Relaxed structures from a DFT study of Cr on Ni's site at the 1/2⟨110⟩ edge dislocation in Ni (Fm-3m)

They can include metastable forms and reference structures, such as a clean host or a free molecule. Learned potentials proposed many of the starting structures, and made any amorphous part.

The defect in the dipole's cell (CrNi743, net moment 473.3 μB), relaxed in RPBE with the first 500 atoms held:
744
Lattice="39.1815 0 0 0.065 24.6281 2.177 0 0 8.7077" pbc="T T T"
Ni 5.108 1.244 0.644
Ni 7.734 1.296 0.631
Ni 10.379 1.299 0.629
Ni 13.014 1.258 0.639
Ni 31.193 6.863 0.636
Ni 33.701 6.915 0.635
Ni 36.202 7.001 0.634
Ni 38.684 7.111 0.64
Ni 26.06 0.731 0.725
Ni 28.665 0.705 0.728
Ni 31.269 0.728 0.726
Ni 23.46 0.802 0.715
Ni 33.866 0.796 0.716
Ni 20.858 0.911 0.698
Ni 36.464 0.9 0.699
Ni 18.248 1.038 0.679
Ni 39.068 1.021 0.682
Ni 2.495 1.144 0.663
Ni 15.633 1.165 0.658
Ni 1.95 7.242 0.672
Ni 16.267 7.271 0.694
Ni 4.35 7.377 0.751
Ni 13.881 7.39 0.792
Ni 6.726 7.414 0.866
Ni 9.112 7.386 0.933
Ni 11.504 7.396 0.901
Ni 17.029 3.124 1.344
Ni 3.725 3.226 1.322
Ni 14.4 3.247 1.309
Ni 6.372 3.305 1.284
Ni 9.052 3.316 1.261
Ni 11.738 3.307 1.273
Ni 24.807 2.797 1.403
Ni 27.382 2.752 1.409
Ni 29.956 2.751 1.409
Ni 32.53 2.794 1.404
Ni 22.227 2.881 1.39
Ni 35.106 2.874 1.392
Ni 19.637 2.994 1.37
Ni 37.691 2.981 1.375
Ni 1.107 3.103 1.352
Ni 32.411 8.943 1.363
Ni 34.887 9.013 1.372
Ni 37.35 9.117 1.386
Ni 0.614 9.246 1.412
Ni 34.765 15.207 1.408
Ni 3.046 9.382 1.454
Ni 15.171 9.404 1.471
Ni 5.475 9.473 1.51
Ni 12.743 9.474 1.529
Ni 37.196 15.342 1.452
Ni 0.458 15.472 1.48
Ni 2.919 15.581 1.495
Ni 5.393 15.655 1.505
Ni 7.874 15.692 1.512
Ni 10.355 15.694 1.513
Ni 12.835 15.663 1.506
Ni 7.901 9.487 1.557
Ni 10.321 9.48 1.565
Ni 7.706 5.32 1.839
Ni 10.4 5.315 1.826
Ni 4.979 5.29 1.928
Ni 13.115 5.297 1.888
Ni 18.449 5.08 2.047
Ni 2.304 5.186 2.016
Ni 15.824 5.208 1.991
Ni 26.131 4.813 2.101
Ni 28.675 4.793 2.104
Ni 31.219 4.811 2.102
Ni 23.583 4.872 2.093
Ni 33.765 4.868 2.095
Ni 21.026 4.964 2.076
Ni 36.318 4.956 2.081
Ni 38.884 5.065 2.058
Ni 33.618 11.035 2.101
Ni 36.073 11.129 2.122
Ni 38.519 11.255 2.146
Ni 6.521 23.87 2.143
Ni 9.123 23.899 2.14
Ni 11.729 23.88 2.143
Ni 1.777 11.389 2.175
Ni 4.22 11.498 2.208
Ni 13.998 11.509 2.219
Ni 6.668 11.551 2.242
Ni 35.863 17.345 2.189
Ni 38.304 17.478 2.225
Ni 1.602 17.592 2.234
Ni 4.101 17.68 2.233
Ni 6.608 17.737 2.232
Ni 11.627 17.743 2.233
Ni 9.118 17.758 2.233
Ni 30.05 23.306 2.238
Ni 32.679 23.351 2.227
Ni 35.293 23.446 2.207
Ni 37.903 23.568 2.189
Ni 1.325 23.69 2.171
Ni 16.931 23.709 2.169
Ni 3.924 23.797 2.155
Ni 14.329 23.814 2.152
Ni 9.111 11.559 2.261
Ni 11.552 11.55 2.251
Ni 1.19 1.083 2.85
Ni 16.941 1.103 2.846
Ni 3.801 1.199 2.83
Ni 14.324 1.217 2.825
Ni 6.419 1.277 2.813
Ni 9.055 1.302 2.806
Ni 11.7 1.285 2.81
Ni 29.938 6.85 2.813
Ni 32.447 6.885 2.813
Ni 34.953 6.954 2.812
Ni 37.446 7.053 2.812
Ni 0.732 7.174 2.829
Ni 17.476 7.196 2.843
Ni 34.812 13.142 2.85
Ni 27.362 0.712 2.904
Ni 29.968 0.711 2.905
Ni 24.76 0.761 2.898
Ni 32.568 0.757 2.899
Ni 35.164 0.845 2.885
Ni 22.16 0.853 2.884
Ni 19.554 0.973 2.865
Ni 37.765 0.959 2.868
Ni 3.156 7.313 2.882
Ni 15.07 7.342 2.914
Ni 37.253 13.266 2.881
Ni 0.512 13.399 2.909
Ni 2.961 13.516 2.931
Ni 5.305 19.762 2.947
Ni 7.85 19.805 2.942
Ni 10.393 19.809 2.942
Ni 12.938 19.773 2.947
Ni 5.539 7.412 2.986
Ni 12.693 7.405 3.028
Ni 5.42 13.593 2.951
Ni 7.882 13.627 2.967
Ni 10.342 13.628 2.97
Ni 12.802 13.6 2.956
Ni 36.792 19.465 3.01
Ni 0.195 19.583 2.977
Ni 2.755 19.685 2.958
Ni 7.917 7.398 3.088
Ni 10.31 7.385 3.107
Ni 34.149 19.347 3.078
Ni 7.709 3.316 3.446
Ni 10.396 3.313 3.439
Ni 38.988 3.041 3.541
Ni 18.335 3.058 3.535
Ni 2.413 3.166 3.515
Ni 15.718 3.189 3.505
Ni 5.044 3.275 3.48
Ni 13.074 3.287 3.467
Ni 33.65 8.973 3.544
Ni 28.669 2.746 3.586
Ni 23.518 2.835 3.574
Ni 26.095 2.769 3.584
Ni 31.243 2.767 3.585
Ni 33.817 2.83 3.576
Ni 20.934 2.935 3.558
Ni 36.397 2.925 3.561
Ni 36.121 9.061 3.555
Ni 38.576 9.179 3.574
Ni 1.832 9.315 3.608
Ni 35.98 15.273 3.609
Ni 38.416 15.409 3.645
Ni 3.975 21.765 3.647
Ni 6.55 21.832 3.638
Ni 11.697 21.841 3.638
Ni 14.274 21.78 3.647
Ni 9.123 21.859 3.636
Ni 4.26 9.437 3.658
Ni 13.957 9.45 3.677
Ni 6.689 9.487 3.714
Ni 9.111 9.482 3.743
Ni 11.531 9.481 3.729
Ni 1.686 15.53 3.666
Ni 4.155 15.623 3.677
Ni 6.633 15.678 3.686
Ni 9.115 15.697 3.69
Ni 11.595 15.683 3.687
Ni 32.739 21.32 3.747
Ni 35.373 21.423 3.711
Ni 37.983 21.548 3.684
Ni 1.394 21.666 3.663
Ni 9.055 5.318 4.001
Ni 11.751 5.312 4.023
Ni 6.346 5.315 4.052
Ni 14.48 5.262 4.12
Ni 19.742 5.019 4.241
Ni 37.598 5.008 4.248
Ni 0.997 5.125 4.218
Ni 17.145 5.144 4.201
Ni 3.63 5.245 4.156
Ni 24.858 4.838 4.275
Ni 27.404 4.798 4.28
Ni 29.947 4.797 4.28
Ni 32.491 4.835 4.277
Ni 22.306 4.915 4.263
Ni 35.04 4.909 4.266
Ni 34.847 11.077 4.288
Ni 37.297 11.19 4.31
Ni 0.557 11.322 4.337
Ni 34.66 17.274 4.329
Ni 2.625 23.747 4.339
Ni 5.222 23.839 4.325
Ni 15.63 23.765 4.337
Ni 7.821 23.89 4.318
Ni 10.426 23.895 4.318
Ni 13.029 23.852 4.323
Ni 2.998 11.449 4.368
Ni 5.444 11.532 4.402
Ni 12.774 11.536 4.413
Ni 7.89 11.559 4.431
Ni 10.331 11.557 4.436
Ni 37.078 17.414 4.389
Ni 0.359 17.538 4.409
Ni 2.849 17.64 4.411
Ni 5.354 17.713 4.409
Ni 12.881 17.723 4.41
Ni 7.863 17.752 4.409
Ni 10.373 17.755 4.41
Ni 31.367 23.322 4.411
Ni 33.986 23.393 4.394
Ni 36.598 23.506 4.375
Ni 18.234 23.647 4.355
Ni 39.206 23.63 4.357
Ni 18.248 1.038 5.032
Ni 39.068 1.021 5.036
Ni 2.495 1.144 5.017
Ni 5.109 1.244 4.998
Ni 15.633 1.165 5.012
Ni 7.734 1.296 4.985
Ni 10.379 1.299 4.983
Ni 13.014 1.258 4.993
Ni 31.193 6.863 4.99
Ni 33.701 6.915 4.989
Ni 36.202 7.001 4.988
Ni 38.684 7.111 4.994
Ni 1.95 7.242 5.026
Ni 16.267 7.271 5.048
Ni 36.033 13.2 5.043
Ni 26.06 0.731 5.079
Ni 28.665 0.706 5.082
Ni 31.269 0.728 5.08
Ni 23.46 0.802 5.069
Ni 33.866 0.796 5.069
Ni 20.858 0.911 5.052
Ni 36.464 0.9 5.053
Ni 4.35 7.376 5.105
Ni 13.881 7.39 5.146
Ni 38.473 13.333 5.073
Ni 1.735 13.461 5.097
Ni 4.189 13.56 5.118
Ni 6.651 13.615 5.137
Ni 9.112 13.63 5.148
Ni 11.572 13.618 5.142
Ni 1.477 19.636 5.143
Ni 4.031 19.727 5.128
Ni 14.212 19.741 5.128
Ni 6.578 19.788 5.12
Ni 9.122 19.812 5.119
Ni 11.665 19.796 5.121
Ni 6.726 7.414 5.22
Ni 35.48 19.403 5.214
Ni 38.089 19.525 5.168
Ni 9.112 7.386 5.287
Ni 11.504 7.395 5.255
Ni 6.372 3.305 5.638
Ni 9.051 3.316 5.615
Ni 11.738 3.307 5.626
Ni 22.227 2.881 5.744
Ni 35.106 2.874 5.746
Ni 19.637 2.994 5.724
Ni 37.691 2.981 5.728
Ni 1.107 3.103 5.706
Ni 17.029 3.124 5.698
Ni 3.725 3.226 5.675
Ni 14.4 3.247 5.663
Ni 32.411 8.943 5.716
Ni 34.887 9.013 5.726
Ni 37.35 9.117 5.739
Ni 24.807 2.797 5.757
Ni 27.382 2.752 5.762
Ni 29.956 2.751 5.763
Ni 32.53 2.794 5.758
Ni 0.614 9.246 5.765
Ni 3.046 9.382 5.808
Ni 15.171 9.404 5.825
Ni 34.765 15.207 5.761
Ni 37.196 15.342 5.806
Ni 0.458 15.472 5.834
Ni 2.919 15.581 5.849
Ni 0.1 21.609 5.85
Ni 2.686 21.719 5.832
Ni 15.564 21.736 5.831
Ni 5.263 21.803 5.819
Ni 12.985 21.815 5.818
Ni 7.837 21.851 5.813
Ni 10.41 21.855 5.814
Ni 5.475 9.473 5.864
Ni 7.901 9.487 5.911
Ni 10.321 9.48 5.919
Ni 12.743 9.474 5.883
Ni 5.393 15.655 5.858
Ni 7.874 15.692 5.866
Ni 10.355 15.694 5.867
Ni 12.835 15.663 5.86
Ni 34.06 21.365 5.905
Ni 36.681 21.485 5.874
Ni 7.706 5.32 6.193
Ni 10.4 5.315 6.18
Ni 13.115 5.297 6.241
Ni 15.824 5.208 6.345
Ni 4.98 5.29 6.282
Ni 23.583 4.872 6.447
Ni 33.765 4.868 6.449
Ni 21.026 4.964 6.43
Ni 36.318 4.956 6.435
Ni 18.449 5.08 6.401
Ni 38.884 5.065 6.412
Ni 2.304 5.186 6.37
Ni 26.131 4.813 6.455
Ni 28.675 4.793 6.458
Ni 31.219 4.811 6.456
Ni 33.618 11.035 6.455
Ni 36.073 11.129 6.476
Ni 38.519 11.255 6.5
Ni 1.777 11.389 6.529
Ni 35.863 17.345 6.543
Ni 37.903 23.568 6.542
Ni 1.325 23.69 6.525
Ni 16.931 23.709 6.523
Ni 3.924 23.797 6.508
Ni 14.329 23.814 6.506
Ni 6.521 23.87 6.497
Ni 9.123 23.899 6.494
Ni 11.729 23.88 6.496
Ni 4.22 11.498 6.562
Ni 13.998 11.509 6.572
Ni 6.668 11.551 6.596
Ni 9.111 11.559 6.614
Ni 11.552 11.55 6.605
Ni 38.304 17.478 6.579
Ni 1.602 17.592 6.588
Ni 4.101 17.68 6.587
Ni 6.608 17.737 6.586
Ni 11.627 17.743 6.587
Ni 9.118 17.758 6.587
Ni 30.05 23.306 6.592
Ni 32.679 23.351 6.581
Ni 35.293 23.446 6.561
Ni 35.164 0.845 7.239
Ni 22.16 0.853 7.238
Ni 19.554 0.973 7.219
Ni 37.765 0.959 7.222
Ni 1.19 1.083 7.204
Ni 16.941 1.103 7.2
Ni 3.801 1.199 7.184
Ni 14.324 1.217 7.179
Ni 6.419 1.277 7.167
Ni 9.056 1.302 7.16
Ni 11.699 1.285 7.164
Ni 29.938 6.85 7.167
Ni 32.447 6.885 7.167
Ni 34.953 6.954 7.166
Ni 37.446 7.053 7.167
Ni 0.732 7.174 7.183
Ni 17.476 7.196 7.197
Ni 3.156 7.313 7.236
Ni 34.812 13.142 7.204
Ni 37.253 13.266 7.235
Ni 27.362 0.712 7.258
Ni 29.968 0.711 7.259
Ni 24.76 0.761 7.252
Ni 32.568 0.757 7.253
Ni 15.07 7.342 7.268
Ni 5.539 7.412 7.34
Ni 0.512 13.399 7.263
Ni 2.961 13.516 7.285
Ni 5.42 13.593 7.305
Ni 7.882 13.627 7.321
Ni 10.342 13.628 7.324
Ni 12.802 13.6 7.31
Ni 0.195 19.583 7.331
Ni 2.755 19.685 7.312
Ni 5.305 19.762 7.3
Ni 7.85 19.805 7.296
Ni 10.393 19.809 7.296
Ni 12.938 19.773 7.301
Ni 7.917 7.398 7.442
Ni 12.694 7.405 7.382
Ni 34.149 19.347 7.432
Ni 36.792 19.465 7.364
Ni 10.31 7.385 7.461
Ni 5.044 3.275 7.834
Ni 7.709 3.316 7.8
Ni 10.396 3.314 7.793
Ni 13.074 3.287 7.821
Ni 28.669 2.746 7.94
Ni 23.518 2.835 7.928
Ni 26.095 2.769 7.938
Ni 31.243 2.767 7.939
Ni 33.817 2.83 7.93
Ni 20.934 2.935 7.912
Ni 36.397 2.925 7.915
Ni 38.988 3.041 7.895
Ni 18.335 3.058 7.889
Ni 2.413 3.167 7.869
Ni 15.718 3.19 7.859
Ni 33.65 8.973 7.898
Ni 36.121 9.061 7.909
Ni 38.576 9.179 7.928
Ni 1.832 9.315 7.962
Ni 4.26 9.437 8.012
Ni 13.957 9.45 8.031
Ni 35.98 15.273 7.963
Ni 38.416 15.409 7.999
Ni 1.686 15.53 8.02
Ni 4.155 15.623 8.031
Ni 6.633 15.678 8.04
Ni 9.115 15.697 8.045
Ni 11.595 15.683 8.042
Ni 37.984 21.548 8.038
Ni 1.394 21.666 8.017
Ni 3.975 21.765 8.001
Ni 6.55 21.832 7.992
Ni 11.697 21.841 7.992
Ni 14.274 21.78 8.001
Ni 9.123 21.859 7.99
Ni 6.689 9.487 8.068
Ni 9.111 9.482 8.098
Ni 11.531 9.481 8.083
Ni 32.739 21.32 8.101
Ni 35.373 21.423 8.065
Ni 6.346 5.315 8.406
Ni 9.054 5.318 8.355
Ni 11.751 5.312 8.377
Ni 3.63 5.245 8.51
Ni 14.48 5.262 8.474
Ni 24.858 4.838 8.629
Ni 27.404 4.798 8.634
Ni 29.947 4.797 8.635
Ni 32.491 4.835 8.631
Ni 22.306 4.915 8.617
Ni 35.04 4.909 8.62
Ni 19.742 5.019 8.595
Ni 37.598 5.008 8.602
Ni 0.997 5.125 8.572
Ni 17.145 5.144 8.556
Ni 34.847 11.077 8.642
Ni 37.297 11.19 8.664
Ni 0.557 11.322 8.691
Ni 2.998 11.449 8.722
Ni 34.66 17.274 8.683
Ni 37.078 17.414 8.743
Ni 33.986 23.393 8.749
Ni 36.598 23.506 8.729
Ni 18.234 23.647 8.709
Ni 39.206 23.63 8.711
Ni 2.625 23.747 8.694
Ni 5.222 23.839 8.679
Ni 15.63 23.765 8.691
Ni 7.821 23.89 8.672
Ni 10.426 23.895 8.672
Ni 13.029 23.852 8.677
Ni 5.444 11.532 8.757
Ni 12.774 11.536 8.767
Ni 7.89 11.559 8.785
Ni 10.331 11.557 8.79
Ni 0.359 17.538 8.763
Ni 2.85 17.64 8.765
Ni 5.354 17.713 8.763
Ni 12.881 17.723 8.764
Ni 7.863 17.752 8.763
Ni 10.373 17.755 8.764
Ni 31.367 23.322 8.765
Ni 36.033 13.2 9.397
Ni 38.473 13.333 9.427
Ni 1.735 13.461 9.452
Ni 4.189 13.56 9.472
Ni 6.651 13.615 9.491
Ni 9.112 13.63 9.502
Ni 11.572 13.618 9.496
Ni 38.089 19.525 9.522
Ni 1.477 19.636 9.497
Ni 4.031 19.727 9.482
Ni 14.212 19.741 9.482
Ni 6.578 19.788 9.475
Ni 9.121 19.812 9.473
Ni 11.665 19.796 9.475
Ni 35.48 19.403 9.569
Ni 36.681 21.485 10.228
Ni 0.1 21.609 10.204
Ni 2.686 21.719 10.186
Ni 15.564 21.736 10.185
Ni 5.263 21.803 10.173
Ni 12.985 21.815 10.173
Ni 7.837 21.851 10.168
Ni 10.41 21.855 10.168
Ni 34.06 21.365 10.259
Ni 28.683 6.847 0.636
Ni 23.667 6.92 0.636
Ni 26.173 6.865 0.636
Ni 21.171 7.009 0.636
Ni 18.698 7.128 0.649
Ni 25.07 15.135 1.347
Ni 24.97 8.947 1.364
Ni 27.449 8.913 1.356
Ni 29.93 8.911 1.356
Ni 22.498 9.02 1.375
Ni 20.04 9.131 1.393
Ni 17.6 9.268 1.423
Ni 32.337 15.127 1.351
Ni 22.638 15.217 1.404
Ni 20.208 15.356 1.448
Ni 17.766 15.489 1.479
Ni 15.307 15.595 1.496
Ni 28.705 17.22 1.934
Ni 26.317 17.203 1.984
Ni 31.093 17.194 1.989
Ni 23.775 11.036 2.108
Ni 26.234 10.99 2.083
Ni 28.695 10.974 2.074
Ni 31.156 10.986 2.083
Ni 21.323 11.141 2.125
Ni 23.938 17.225 2.09
Ni 33.468 17.216 2.102
Ni 18.88 11.273 2.151
Ni 16.441 11.41 2.183
Ni 21.545 17.355 2.184
Ni 19.108 17.493 2.224
Ni 16.631 17.608 2.233
Ni 14.134 17.693 2.233
Ni 27.404 23.308 2.238
Ni 24.772 23.356 2.228
Ni 22.153 23.456 2.208
Ni 19.539 23.583 2.188
Ni 24.92 6.888 2.813
Ni 27.428 6.852 2.813
Ni 22.417 6.96 2.812
Ni 19.93 7.065 2.817
Ni 27.478 13.049 2.788
Ni 29.919 13.046 2.788
Ni 25.034 13.073 2.816
Ni 32.365 13.067 2.815
Ni 22.589 13.151 2.852
Ni 20.149 13.28 2.882
Ni 17.709 13.417 2.911
Ni 15.26 13.531 2.934
Ni 20.641 19.478 3.016
Ni 18.051 19.6 2.979
Ni 15.488 19.701 2.958
Ni 23.295 19.355 3.09
Ni 26.02 19.294 3.187
Ni 28.721 19.288 3.221
Ni 31.425 19.288 3.182
Ni 26.209 8.926 3.537
Ni 28.69 8.908 3.531
Ni 31.171 8.922 3.536
Ni 23.733 8.976 3.548
Ni 26.288 15.124 3.501
Ni 28.703 15.123 3.479
Ni 31.123 15.117 3.502
Ni 21.267 9.072 3.56
Ni 18.817 9.197 3.582
Ni 16.385 9.34 3.622
Ni 23.854 15.164 3.553
Ni 33.551 15.156 3.557
Ni 21.418 15.283 3.606
Ni 18.989 15.424 3.643
Ni 16.539 15.546 3.665
Ni 14.072 15.634 3.678
Ni 24.708 21.327 3.749
Ni 22.067 21.431 3.714
Ni 19.452 21.563 3.686
Ni 16.857 21.684 3.663
Ni 27.381 21.292 3.78
Ni 30.069 21.288 3.779
Ni 27.506 17.217 4.123
Ni 29.9 17.211 4.126
Ni 25.124 17.2 4.208
Ni 32.28 17.19 4.221
Ni 25.004 11.01 4.271
Ni 27.465 10.978 4.253
Ni 29.925 10.976 4.253
Ni 32.387 11.005 4.268
Ni 22.547 11.085 4.292
Ni 20.099 11.203 4.314
Ni 17.66 11.343 4.343
Ni 22.745 17.277 4.318
Ni 15.22 11.467 4.377
Ni 20.333 17.425 4.386
Ni 17.874 17.554 4.407
Ni 15.384 17.655 4.41
Ni 26.086 23.326 4.411
Ni 28.727 23.303 4.416
Ni 23.462 23.4 4.395
Ni 20.846 23.517 4.375
Ni 28.683 6.846 4.99
Ni 23.667 6.92 4.99
Ni 26.173 6.865 4.99
Ni 21.171 7.009 4.99
Ni 18.698 7.128 5.003
Ni 28.699 13.046 4.961
Ni 23.811 13.104 5.01
Ni 26.258 13.056 4.975
Ni 31.142 13.051 4.976
Ni 33.589 13.097 5.009
Ni 21.366 13.209 5.043
Ni 18.929 13.349 5.074
Ni 16.485 13.479 5.1
Ni 14.032 13.571 5.122
Ni 16.768 19.654 5.144
Ni 21.959 19.411 5.222
Ni 19.341 19.54 5.172
Ni 24.665 19.323 5.318
Ni 32.792 19.306 5.309
Ni 27.376 19.29 5.392
Ni 30.069 19.285 5.389
Ni 24.97 8.947 5.718
Ni 27.451 8.91 5.709
Ni 29.931 8.911 5.71
Ni 22.498 9.02 5.73
Ni 20.038 9.128 5.745
Ni 25.068 15.135 5.701
Ni 27.494 15.123 5.663
Ni 29.912 15.119 5.662
Ni 32.337 15.127 5.704
Ni 17.599 9.268 5.777
Ni 22.637 15.213 5.76
Ni 20.206 15.353 5.805
Ni 17.766 15.489 5.833
Ni 15.307 15.595 5.849
Ni 26.044 21.306 5.946
Ni 31.408 21.295 5.942
Ni 23.384 21.372 5.907
Ni 20.758 21.496 5.875
Ni 18.153 21.625 5.85
Ni 28.725 21.289 5.962
Ni 26.311 17.207 6.333
Ni 28.703 17.22 6.288
Ni 31.092 17.194 6.342
Ni 26.238 10.983 6.435
Ni 28.695 10.973 6.428
Ni 31.156 10.986 6.437
Ni 23.932 17.227 6.442
Ni 23.775 11.042 6.458
Ni 21.319 11.132 6.477
Ni 18.879 11.272 6.505
Ni 16.441 11.41 6.537
Ni 33.468 17.216 6.456
Ni 21.545 17.352 6.537
Ni 19.54 23.582 6.541
Ni 19.108 17.493 6.578
Ni 16.632 17.608 6.587
Ni 14.134 17.693 6.587
Ni 27.405 23.31 6.593
Ni 24.772 23.357 6.581
Ni 22.154 23.455 6.562
Ni 27.48 13.046 7.142
Ni 29.92 13.045 7.142
Ni 24.92 6.888 7.167
Ni 27.428 6.851 7.167
Ni 22.417 6.96 7.167
Ni 19.93 7.064 7.171
Ni 25.035 13.075 7.168
Ni 32.366 13.066 7.169
Ni 22.588 13.155 7.204
Ni 20.147 13.277 7.236
Ni 17.708 13.417 7.264
Ni 15.259 13.53 7.288
Ni 18.051 19.599 7.333
Ni 15.488 19.701 7.312
Ni 23.293 19.359 7.441
Ni 20.643 19.476 7.37
Ni 26.019 19.298 7.542
Ni 31.426 19.288 7.536
Ni 28.722 19.288 7.576
Ni 28.711 15.122 7.832
Ni 26.209 8.925 7.89
Ni 28.689 8.908 7.886
Ni 31.171 8.922 7.89
Ni 23.733 8.979 7.9
Ni 21.267 9.071 7.914
Ni 18.818 9.197 7.937
Ni 26.283 15.122 7.852
Ni 31.127 15.117 7.856
Cr 23.857 15.175 7.908
Ni 33.551 15.156 7.911
Ni 16.385 9.34 7.976
Ni 21.426 15.281 7.959
Ni 18.982 15.425 7.998
Ni 16.535 15.547 8.019
Ni 14.072 15.634 8.032
Ni 19.453 21.562 8.039
Ni 16.857 21.684 8.017
Ni 24.707 21.328 8.104
Ni 27.381 21.292 8.135
Ni 30.069 21.288 8.133
Ni 22.067 21.433 8.068
Ni 27.512 17.216 8.474
Ni 29.902 17.211 8.48
Ni 25.004 11.01 8.624
Ni 27.464 10.978 8.607
Ni 29.925 10.976 8.607
Ni 32.387 11.005 8.622
Ni 22.548 11.085 8.645
Ni 25.136 17.203 8.57
Ni 32.281 17.19 8.575
Ni 20.1 11.204 8.668
Ni 17.661 11.343 8.697
Ni 15.22 11.467 8.731
Ni 22.743 17.284 8.674
Ni 20.331 17.426 8.74
Ni 23.462 23.401 8.749
Ni 20.846 23.518 8.728
Ni 17.873 17.555 8.762
Ni 15.384 17.655 8.764
Ni 26.085 23.325 8.765
Ni 28.727 23.302 8.77
Ni 28.699 13.045 9.315
Ni 26.257 13.056 9.33
Ni 31.141 13.051 9.33
Ni 23.811 13.107 9.363
Ni 33.589 13.097 9.363
Ni 21.368 13.211 9.398
Ni 18.93 13.35 9.428
Ni 16.486 13.479 9.453
Ni 14.032 13.571 9.476
Ni 19.341 19.541 9.525
Ni 16.767 19.654 9.498
Ni 21.955 19.424 9.582
Ni 24.646 19.316 9.671
Ni 27.374 19.289 9.745
Ni 30.069 19.285 9.743
Ni 32.792 19.307 9.663
Ni 27.496 15.123 10.013
Ni 29.913 15.119 10.015
Ni 20.754 21.5 10.23
Ni 18.152 21.626 10.204
Ni 26.04 21.3 10.298
Ni 28.725 21.289 10.315
Ni 31.408 21.296 10.296
Ni 23.383 21.375 10.263
